Relaxed structures from a DFT study of interstitial H near the interface of pseudomorphic Si0.75Ge0.25 on Si(001)

They can include metastable forms and reference structures, such as a clean host or a free molecule. Learned potentials proposed many of the starting structures, and made any amorphous part.

A periodic cell (Ge30HSi210, net moment 1 μB), relaxed in r2SCAN:
241
Lattice="12.174 0 0 0 12.174 0 0 0 32.9198" pbc="T T T"
Si 7.916 0.593 0.69
Si 11.565 1.848 0.69
Si 3.039 3.026 0.712
Si 6.681 4.281 0.691
Ge 10.343 5.472 0.71
Si 1.833 6.675 0.708
Si 5.471 7.917 0.709
Ge 9.125 9.132 0.711
Ge 0.632 10.3 0.687
Si 4.271 11.558 0.717
Ge 0.018 0.017 2.08
Si 3.66 1.208 2.082
Ge 7.312 2.438 2.084
Si 10.967 3.63 2.097
Si 2.411 4.843 2.066
Si 6.106 6.1 2.06
Si 9.757 7.308 2.115
Si 1.231 8.469 2.104
Si 4.859 9.73 2.089
Si 8.474 10.971 2.089
Si 7.918 6.71 3.429
Si 1.861 0.604 3.465
Si 5.471 1.792 3.461
Si 9.165 3.028 3.472
Si 0.597 4.273 3.452
Ge 4.254 5.48 3.45
Si 11.585 7.888 3.477
Si 3.04 9.12 3.462
Si 6.672 10.344 3.465
Ge 10.314 11.561 3.488
Ge 8.54 4.883 4.841
Si 3.616 7.307 4.846
Si 7.296 8.505 4.795
Si 10.974 9.704 4.826
Si 2.458 10.957 4.813
Si 6.088 12.169 4.839
Si 9.731 1.237 4.88
Ge 1.204 2.436 4.856
Ge 4.878 3.607 4.894
Si 0.012 6.072 4.86
Si 7.909 0.613 6.207
Si 10.386 5.46 6.249
Si 1.832 6.667 6.234
Ge 5.485 7.858 6.213
Ge 9.139 9.067 6.201
Ge 0.618 10.357 6.223
Si 4.256 11.578 6.187
Si 11.537 1.822 6.265
Si 3.019 3.022 6.281
Si 6.738 4.237 6.26
Si 12.162 0.019 7.639
Si 3.599 1.165 7.589
Si 7.386 2.423 7.591
Si 10.972 3.65 7.636
Si 2.446 4.858 7.636
Si 6.086 6.025 7.639
Si 9.727 7.242 7.62
Si 1.211 8.49 7.585
Ge 4.881 9.765 7.598
Ge 8.541 10.96 7.61
H 5.013 3.306 7.917
Si 5.406 2.05 8.829
Si 1.809 0.617 8.999
Si 9.153 3.035 9.008
Si 0.62 4.271 9.003
Si 4.264 5.445 9.02
Si 7.903 6.661 8.976
Ge 11.555 7.915 9.005
Ge 3 9.153 9.003
Si 6.698 10.381 8.991
Si 10.368 11.575 9.023
Ge 6.103 0.076 10.349
Si 9.741 1.215 10.376
Si 1.254 2.457 10.362
Si 8.485 4.853 10.358
Si 0.026 6.079 10.388
Ge 3.652 7.284 10.407
Ge 7.307 8.524 10.378
Si 10.951 9.764 10.41
Si 2.368 10.986 10.381
Si 4.854 3.679 10.46
Ge 10.319 5.513 11.737
Ge 4.217 11.607 11.747
Si 7.941 0.649 11.775
Ge 11.595 1.801 11.752
Si 3.028 3.057 11.791
Si 6.7 4.271 11.781
Si 1.807 6.682 11.795
Si 5.491 7.889 11.791
Si 9.133 9.17 11.777
Si 0.601 10.343 11.776
Si 7.327 2.461 13.14
Si 9.695 7.345 13.141
Si 1.233 8.527 13.13
Si 8.52 10.983 13.145
Si 3.604 1.242 13.163
Ge 10.955 3.664 13.179
Si 2.438 4.878 13.162
Si 6.094 6.083 13.166
Ge 4.883 9.731 13.174
Si 0.009 12.139 13.168
Si 1.822 0.575 14.529
Ge 5.474 1.839 14.529
Si 9.097 3.079 14.546
Si 0.639 4.269 14.53
Si 4.261 5.488 14.529
Si 7.905 6.717 14.532
Ge 11.548 7.953 14.514
Si 3.018 9.12 14.546
Si 6.728 10.373 14.548
Si 10.345 11.567 14.515
Ge 9.719 1.227 15.915
Ge 1.226 2.425 15.92
Si 4.87 3.69 15.922
Si 8.51 4.898 15.909
Ge 0.011 6.082 15.934
Si 3.658 7.308 15.903
Si 7.311 8.537 15.905
Si 10.939 9.78 15.922
Si 2.428 10.946 15.908
Si 6.083 12.163 15.925
Si 7.878 0.603 17.305
Si 11.556 1.834 17.317
Si 3.073 3.06 17.299
Si 6.695 4.282 17.278
Si 10.321 5.474 17.298
Si 1.861 6.712 17.303
Si 5.481 7.928 17.265
Si 9.126 9.14 17.28
Si 0.601 10.363 17.277
Si 4.25 11.561 17.273
Si 3.659 1.219 18.642
Si 7.296 2.449 18.644
Si 6.085 6.104 18.64
Si 9.735 7.314 18.645
Si 1.218 8.537 18.644
Si 4.866 9.743 18.64
Si 12.172 0.003 18.655
Si 10.945 3.66 18.661
Si 2.443 4.877 18.657
Si 8.513 10.956 18.654
Si 1.829 0.617 20.005
Si 5.478 1.832 20.01
Si 9.12 3.046 20.014
Si 0.607 4.271 20.008
Si 4.267 5.489 20.012
Si 7.909 6.707 20.006
Si 11.566 7.918 20.002
Si 3.042 9.141 20.007
Si 6.688 10.348 20.01
Si 10.343 11.566 20.009
Si 6.087 0.004 21.369
Si 9.735 1.218 21.37
Si 1.216 2.442 21.366
Si 4.869 3.658 21.37
Si 8.516 4.877 21.367
Si -0.001 6.095 21.368
Si 3.65 7.313 21.369
Si 7.299 8.526 21.373
Si 10.954 9.741 21.368
Si 2.437 10.966 21.369
Si 7.912 0.608 22.731
Si 11.564 1.829 22.726
Si 3.041 3.05 22.727
Si 6.695 4.264 22.731
Si 10.346 5.482 22.726
Si 1.825 6.702 22.729
Si 5.475 7.917 22.732
Si 9.129 9.132 22.73
Si 0.608 10.353 22.726
Si 4.261 11.571 22.73
Si 12.172 0.004 24.088
Si 3.65 1.223 24.088
Si 7.304 2.435 24.089
Si 10.955 3.655 24.088
Si 2.432 4.874 24.088
Si 6.084 6.089 24.091
Si 9.738 7.305 24.089
Si 1.215 8.527 24.089
Si 4.869 9.744 24.09
Si 8.522 10.957 24.093
Si 1.825 0.613 25.448
Si 5.477 1.827 25.448
Si 9.13 3.042 25.449
Si 0.607 4.264 25.448
Si 4.259 5.479 25.449
Si 7.913 6.694 25.45
Si 11.564 7.915 25.45
Si 3.042 9.135 25.448
Si 6.695 10.347 25.451
Si 10.348 11.567 25.451
Si 6.084 0 26.809
Si 9.739 1.218 26.814
Si 1.217 2.439 26.81
Si 4.869 3.651 26.808
Si 8.519 4.866 26.81
Si 12.172 6.088 26.811
Si 3.65 7.306 26.806
Si 7.306 8.52 26.809
Si 10.957 9.74 26.811
Si 2.435 10.96 26.808
Si 7.909 0.607 28.171
Si 11.567 1.829 28.173
Si 3.045 3.044 28.17
Si 6.692 4.256 28.171
Si 10.345 5.473 28.17
Si 1.827 6.697 28.168
Si 5.478 7.908 28.164
Si 9.131 9.13 28.171
Si 0.611 10.348 28.168
Si 4.259 11.565 28.172
Si 0.006 0 29.528
Si 3.653 1.219 29.534
Si 7.298 2.429 29.534
Si 10.956 3.651 29.538
Si 2.437 4.871 29.528
Si 6.078 6.082 29.527
Si 9.734 7.298 29.526
Si 1.222 8.523 29.529
Si 4.873 9.733 29.523
Si 8.521 10.957 29.533
Si 1.829 0.605 30.894
Si 5.475 1.823 30.903
Si 9.124 3.036 30.893
Si 0.617 4.26 30.89
Si 4.257 5.476 30.898
Si 7.902 6.693 30.883
Si 11.565 7.904 30.878
Si 3.055 9.121 30.888
Si 6.692 10.345 30.89
Si 10.353 11.57 30.885
Si 8.494 4.863 32.237
Si 0.02 6.091 32.245
Si 7.277 8.51 32.245
Si 10.955 9.732 32.219
Si 2.476 10.955 32.24
Si 9.742 1.213 32.26
Si 1.222 2.433 32.254
Si 4.857 3.649 32.265
Si 3.651 7.3 32.266
Si 6.087 12.166 32.26

A periodic cell (Ge30HSi210, charge +1), relaxed in r2SCAN:
241
Lattice="12.174 0 0 0 12.174 0 0 0 32.9198" pbc="T T T"
Si 7.91 0.598 0.68
Si 11.555 1.855 0.682
Si 3.032 3.032 0.702
Si 6.673 4.288 0.681
Ge 10.334 5.477 0.703
Si 1.823 6.677 0.695
Si 5.466 7.925 0.699
Ge 9.116 9.133 0.708
Ge 0.622 10.306 0.68
Si 4.264 11.562 0.706
Si 6.102 6.108 2.049
Ge 0 0.023 2.072
Si 3.651 1.213 2.068
Ge 7.306 2.445 2.071
Si 10.953 3.634 2.091
Si 2.403 4.849 2.054
Si 9.744 7.308 2.112
Si 1.216 8.469 2.088
Si 4.852 9.737 2.079
Si 8.468 10.978 2.08
Si 1.852 0.605 3.446
Si 5.463 1.797 3.443
Si 0.585 4.285 3.438
Ge 4.245 5.5 3.432
Si 7.905 6.712 3.432
Si 3.028 9.111 3.437
Si 9.152 3.031 3.469
Si 11.573 7.891 3.468
Si 6.667 10.351 3.454
Ge 10.3 11.567 3.489
Si 6.084 0.01 4.825
Ge 1.172 2.432 4.833
Ge 8.53 4.881 4.846
Si 3.608 7.317 4.839
Si 7.291 8.518 4.787
Si 10.961 9.706 4.819
Si 2.426 10.942 4.779
Si 9.709 1.244 4.882
Ge 4.879 3.624 4.86
Si 12.173 6.078 4.852
Si 4.242 11.545 6.131
Si 7.884 0.627 6.222
Si 2.995 3.103 6.225
Si 10.378 5.47 6.249
Si 1.818 6.685 6.221
Ge 5.477 7.89 6.201
Ge 9.13 9.075 6.199
Ge 0.604 10.355 6.216
Si 11.518 1.828 6.265
Si 6.702 4.271 6.26
Si 3.344 1.123 7.387
Si 12.126 0.012 7.627
Si 7.381 2.47 7.595
Si 10.977 3.662 7.635
Si 2.427 4.889 7.634
Si 6.088 6.068 7.628
Si 9.723 7.252 7.62
Si 1.201 8.496 7.583
Ge 4.869 9.781 7.611
Ge 8.533 10.967 7.611
H 4.599 1.41 8.325
Si 1.754 0.606 9.015
Si 9.169 3.05 9.018
Si 0.618 4.277 9.008
Si 4.27 5.46 8.983
Si 7.91 6.658 8.981
Ge 11.553 7.917 9.006
Ge 2.997 9.134 9.002
Si 6.711 10.354 8.997
Si 10.354 11.567 9.033
Si 5.793 1.96 9.22
Si 9.749 1.214 10.38
Si 1.255 2.468 10.366
Si 4.871 3.714 10.445
Si 8.5 4.86 10.367
Si 0.029 6.085 10.393
Ge 3.661 7.271 10.418
Ge 7.318 8.509 10.384
Si 10.958 9.761 10.418
Si 2.386 10.974 10.379
Ge 6.171 12.154 10.455
Si 8 0.628 11.839
Ge 11.603 1.8 11.762
Si 3.045 3.05 11.78
Si 6.721 4.284 11.793
Ge 10.332 5.515 11.75
Si 1.812 6.677 11.801
Si 5.503 7.88 11.8
Si 9.144 9.162 11.788
Si 0.612 10.345 11.779
Ge 4.216 11.587 11.781
Si 1.245 8.527 13.135
Si 3.62 1.245 13.17
Si 7.332 2.46 13.151
Ge 10.963 3.664 13.188
Si 2.45 4.87 13.16
Si 6.105 6.085 13.184
Si 9.705 7.342 13.153
Ge 4.885 9.714 13.192
Si 8.555 10.961 13.186
Si 0.022 12.136 13.175
Si 1.834 0.576 14.533
Ge 5.485 1.835 14.543
Si 0.652 4.261 14.534
Si 4.268 5.481 14.537
Si 7.919 6.713 14.546
Ge 11.561 7.95 14.521
Si 10.374 11.557 14.541
Si 9.105 3.078 14.555
Si 3.025 9.109 14.561
Si 6.737 10.362 14.561
Ge 9.728 1.224 15.923
Ge 1.235 2.421 15.929
Si 4.877 3.686 15.932
Si 8.52 4.894 15.92
Ge 0.024 6.076 15.937
Si 3.663 7.298 15.915
Si 7.319 8.531 15.918
Si 10.959 9.77 15.941
Si 2.439 10.944 15.912
Si 6.092 12.155 15.934
Si 7.887 0.599 17.312
Si 11.564 1.832 17.324
Si 3.081 3.056 17.307
Si 6.703 4.278 17.287
Si 10.333 5.471 17.303
Si 1.868 6.705 17.313
Si 5.488 7.92 17.273
Si 9.137 9.136 17.289
Si 0.617 10.359 17.289
Si 4.258 11.558 17.28
Si 3.666 1.215 18.649
Si 7.302 2.444 18.65
Si 6.092 6.099 18.648
Si 4.872 9.738 18.645
Si 0.005 0 18.661
Si 10.953 3.657 18.668
Si 2.449 4.872 18.666
Si 9.744 7.31 18.651
Si 1.229 8.532 18.652
Si 8.52 10.952 18.66
Si 1.835 0.615 20.011
Si 5.484 1.828 20.015
Si 9.127 3.043 20.017
Si 0.613 4.267 20.015
Si 4.273 5.485 20.018
Si 7.917 6.703 20.011
Si 11.573 7.916 20.007
Si 3.051 9.137 20.014
Si 6.694 10.345 20.014
Si 10.349 11.564 20.015
Si 6.091 0.001 21.372
Si 9.739 1.216 21.373
Si 1.22 2.438 21.371
Si 4.874 3.654 21.374
Si 8.521 4.873 21.371
Si 0.004 6.093 21.372
Si 3.656 7.309 21.374
Si 7.304 8.523 21.376
Si 10.959 9.738 21.372
Si 2.441 10.963 21.372
Si 7.915 0.606 22.733
Si 11.567 1.828 22.729
Si 3.045 3.048 22.731
Si 6.698 4.262 22.733
Si 10.349 5.481 22.728
Si 1.828 6.701 22.732
Si 5.479 7.915 22.735
Si 9.132 9.131 22.732
Si 0.611 10.351 22.729
Si 4.264 11.57 22.732
Si 0 0.002 24.09
Si 3.652 1.221 24.09
Si 7.306 2.434 24.09
Si 10.957 3.654 24.089
Si 2.434 4.873 24.09
Si 6.087 6.087 24.092
Si 9.739 7.304 24.09
Si 1.217 8.526 24.09
Si 4.87 9.742 24.091
Si 8.523 10.956 24.093
Si 1.825 0.613 25.448
Si 5.478 1.827 25.448
Si 9.131 3.042 25.448
Si 0.608 4.264 25.449
Si 4.26 5.479 25.449
Si 7.914 6.694 25.449
Si 11.564 7.915 25.449
Si 3.043 9.135 25.448
Si 6.695 10.348 25.45
Si 10.349 11.567 25.451
Si 6.083 0 26.808
Si 9.738 1.218 26.811
Si 1.216 2.438 26.809
Si 4.867 3.652 26.806
Si 8.518 4.866 26.808
Si 12.171 6.088 26.809
Si 3.649 7.306 26.804
Si 7.304 8.52 26.807
Si 10.955 9.74 26.809
Si 2.433 10.96 26.807
Si 7.907 0.609 28.167
Si 11.564 1.829 28.169
Si 3.043 3.046 28.167
Si 6.69 4.258 28.168
Si 10.343 5.474 28.166
Si 1.825 6.699 28.165
Si 5.476 7.911 28.161
Si 9.128 9.132 28.168
Si 0.609 10.35 28.166
Si 4.257 11.567 28.169
Si 0.001 0.001 29.525
Si 3.648 1.221 29.53
Si 7.294 2.431 29.529
Si 10.951 3.652 29.532
Si 2.433 4.873 29.524
Si 6.075 6.084 29.523
Si 9.73 7.3 29.521
Si 1.217 8.524 29.525
Si 4.869 9.735 29.519
Si 8.517 10.959 29.528
Si 1.824 0.609 30.89
Si 5.47 1.827 30.897
Si 9.119 3.039 30.886
Si 0.61 4.262 30.883
Si 4.252 5.48 30.892
Si 7.898 6.697 30.877
Si 11.559 7.907 30.872
Si 3.05 9.125 30.884
Si 6.688 10.349 30.884
Si 10.347 11.572 30.88
Si 1.213 2.437 32.248
Si 8.488 4.866 32.23
Si 0.011 6.092 32.236
Si 7.271 8.514 32.236
Si 10.946 9.734 32.214
Si 2.467 10.959 32.234
Si 9.735 1.217 32.251
Si 4.851 3.653 32.257
Si 3.646 7.304 32.26
Si 6.081 12.17 32.252

A periodic cell (Ge30HSi210, net moment 1 μB), relaxed in r2SCAN:
241
Lattice="12.174 0 0 0 12.174 0 0 0 32.9198" pbc="T T T"
Si 7.924 0.588 0.684
Si 11.572 1.845 0.687
Si 3.046 3.021 0.706
Si 6.689 4.277 0.687
Ge 10.353 5.466 0.71
Si 1.835 6.667 0.696
Si 5.478 7.913 0.7
Ge 9.132 9.122 0.707
Ge 0.643 10.293 0.678
Si 4.277 11.553 0.711
Ge 0.033 0.011 2.068
Si 3.668 1.203 2.074
Ge 7.321 2.433 2.077
Si 10.978 3.624 2.101
Si 2.415 4.838 2.055
Si 6.114 6.098 2.052
Si 9.759 7.298 2.116
Si 1.234 8.457 2.092
Si 4.865 9.723 2.079
Si 8.484 10.964 2.079
Ge 4.256 5.483 3.432
Si 7.919 6.699 3.433
Si 3.043 9.104 3.444
Si 1.873 0.596 3.459
Si 5.48 1.782 3.45
Si 9.174 3.019 3.47
Si 0.613 4.263 3.456
Si 11.591 7.88 3.472
Si 6.681 10.336 3.45
Ge 10.333 11.545 3.47
Ge 8.54 4.868 4.848
Si 3.617 7.301 4.837
Si 7.302 8.504 4.79
Si 10.984 9.697 4.821
Si 2.462 10.937 4.79
Si 6.099 12.16 4.824
Si 9.758 1.219 4.857
Ge 1.221 2.423 4.864
Ge 4.879 3.611 4.864
Si 0.013 6.064 4.854
Si 7.931 0.604 6.176
Si 10.388 5.455 6.249
Si 1.83 6.671 6.226
Ge 5.485 7.864 6.202
Ge 9.147 9.066 6.196
Ge 0.628 10.357 6.216
Si 4.259 11.562 6.155
Si 11.546 1.816 6.264
Si 3.044 3.044 6.276
Si 6.709 4.243 6.252
Si 3.623 1.16 7.545
Si 7.379 2.412 7.545
Si 0.01 0.02 7.638
Si 10.962 3.642 7.636
Si 2.43 4.864 7.628
Si 6.091 6.037 7.628
Si 9.732 7.238 7.617
Si 1.213 8.492 7.582
Ge 4.887 9.767 7.593
Ge 8.552 10.96 7.607
Si 5.596 1.516 8.709
Si 1.838 0.636 8.994
Si 9.134 3.017 9.001
Si 0.609 4.272 9.004
Si 4.242 5.512 8.985
Si 7.917 6.631 8.973
Ge 11.558 7.914 9.003
Ge 3 9.168 8.997
Si 6.729 10.306 8.99
Si 10.385 11.567 9.019
H 5.165 2.72 9.702
Si 9.742 1.204 10.367
Si 1.253 2.464 10.358
Si 8.489 4.834 10.354
Si 0.021 6.081 10.391
Ge 3.646 7.313 10.423
Ge 7.327 8.474 10.38
Si 10.955 9.759 10.411
Si 2.372 11 10.377
Ge 6.144 12.124 10.387
Si 4.757 3.968 10.648
Ge 11.592 1.805 11.749
Ge 10.315 5.513 11.742
Si 7.956 0.64 11.785
Si 2.974 3.085 11.837
Si 6.725 4.317 11.827
Si 1.799 6.687 11.802
Si 5.499 7.89 11.802
Si 9.138 9.164 11.781
Si 0.603 10.352 11.773
Ge 4.213 11.595 11.763
Si 7.314 2.456 13.137
Si 9.696 7.345 13.15
Si 1.233 8.537 13.133
Si 3.614 1.251 13.161
Ge 10.95 3.666 13.184
Si 2.408 4.901 13.2
Si 6.103 6.11 13.203
Ge 4.879 9.731 13.186
Si 8.527 10.98 13.154
Si 0.009 12.144 13.167
Si 1.824 0.583 14.525
Ge 5.472 1.844 14.539
Si 9.088 3.081 14.544
Si 4.258 5.494 14.543
Ge 11.549 7.957 14.519
Si 10.35 11.568 14.521
Si 0.615 4.28 14.56
Si 7.914 6.735 14.561
Si 3.018 9.117 14.555
Si 6.73 10.374 14.555
Ge 9.715 1.231 15.915
Ge 1.224 2.427 15.926
Si 4.867 3.695 15.933
Si 8.508 4.9 15.916
Si 3.654 7.31 15.918
Si 7.314 8.552 15.925
Si 10.94 9.784 15.928
Si 2.429 10.952 15.908
Si 6.082 12.165 15.93
Ge 12.171 6.094 15.955
Si 7.878 0.607 17.31
Si 11.553 1.836 17.319
Si 3.07 3.062 17.305
Si 6.694 4.286 17.286
Si 10.31 5.479 17.313
Si 1.857 6.714 17.315
Si 5.48 7.933 17.274
Si 9.13 9.151 17.293
Si 0.603 10.367 17.28
Si 4.249 11.564 17.276
Si 3.659 1.221 18.647
Si 7.295 2.452 18.649
Si 6.084 6.108 18.646
Si 1.217 8.542 18.65
Si 4.864 9.748 18.646
Si 12.17 0.007 18.659
Si 10.945 3.662 18.666
Si 2.441 4.878 18.664
Si 9.729 7.32 18.656
Si 8.514 10.964 18.663
Si 1.828 0.619 20.009
Si 5.477 1.834 20.013
Si 9.12 3.048 20.018
Si 0.606 4.272 20.014
Si 4.266 5.49 20.016
Si 7.906 6.712 20.015
Si 11.565 7.922 20.008
Si 3.042 9.144 20.012
Si 6.688 10.352 20.015
Si 10.344 11.571 20.017
Si 6.087 0.007 21.373
Si 9.736 1.223 21.376
Si 1.217 2.442 21.37
Si 4.87 3.66 21.373
Si 8.517 4.879 21.371
Si -0.001 6.097 21.371
Si 3.65 7.315 21.372
Si 7.297 8.53 21.379
Si 10.954 9.743 21.372
Si 2.436 10.968 21.373
Si 7.913 0.609 22.734
Si 11.566 1.831 22.73
Si 3.043 3.051 22.73
Si 6.696 4.265 22.733
Si 10.347 5.483 22.728
Si 1.826 6.703 22.731
Si 5.474 7.919 22.736
Si 9.129 9.134 22.733
Si 0.608 10.354 22.729
Si 4.262 11.573 22.733
Si 0 0.005 24.091
Si 3.652 1.224 24.09
Si 7.306 2.436 24.091
Si 10.957 3.657 24.09
Si 2.434 4.875 24.09
Si 6.086 6.09 24.092
Si 9.74 7.306 24.091
Si 1.217 8.528 24.091
Si 4.869 9.745 24.092
Si 8.523 10.959 24.094
Si 1.827 0.612 25.449
Si 5.48 1.826 25.449
Si 9.133 3.042 25.45
Si 0.61 4.264 25.45
Si 4.262 5.478 25.449
Si 7.916 6.693 25.45
Si 3.044 9.134 25.45
Si 11.566 7.914 25.45
Si 6.697 10.347 25.452
Si 10.35 11.567 25.453
Si 6.088 -0.001 26.81
Si 9.742 1.217 26.813
Si 1.22 2.437 26.81
Si 4.872 3.651 26.808
Si 8.523 4.865 26.809
Si 0.002 6.087 26.811
Si 3.655 7.305 26.806
Si 7.31 8.519 26.808
Si 10.96 9.739 26.811
Si 2.438 10.96 26.809
Si 7.914 0.605 28.169
Si 11.571 1.825 28.171
Si 3.05 3.041 28.168
Si 6.697 4.253 28.169
Si 10.349 5.47 28.168
Si 1.832 6.695 28.166
Si 5.484 7.906 28.162
Si 9.135 9.129 28.17
Si 0.615 10.346 28.167
Si 4.263 11.563 28.171
Si 3.658 1.216 29.532
Si 7.304 2.427 29.532
Si 10.96 3.648 29.535
Si 2.442 4.868 29.526
Si 6.085 6.079 29.525
Si 9.739 7.296 29.523
Si 1.227 8.52 29.526
Si 4.88 9.73 29.52
Si 8.526 10.955 29.531
Si 0.01 12.171 29.527
Si 1.835 0.602 30.892
Si 5.481 1.82 30.9
Si 9.13 3.033 30.89
Si 0.621 4.255 30.886
Si 4.263 5.471 30.894
Si 7.91 6.689 30.88
Si 11.571 7.901 30.873
Si 3.063 9.116 30.883
Si 6.698 10.342 30.886
Si 10.358 11.567 30.883
Si 1.227 2.43 32.25
Si 8.503 4.859 32.236
Si 0.024 6.086 32.237
Si 7.284 8.506 32.238
Si 10.962 9.727 32.215
Si 2.484 10.949 32.232
Si 9.75 1.211 32.255
Si 4.864 3.646 32.261
Si 3.657 7.294 32.261
Si 6.094 12.163 32.257
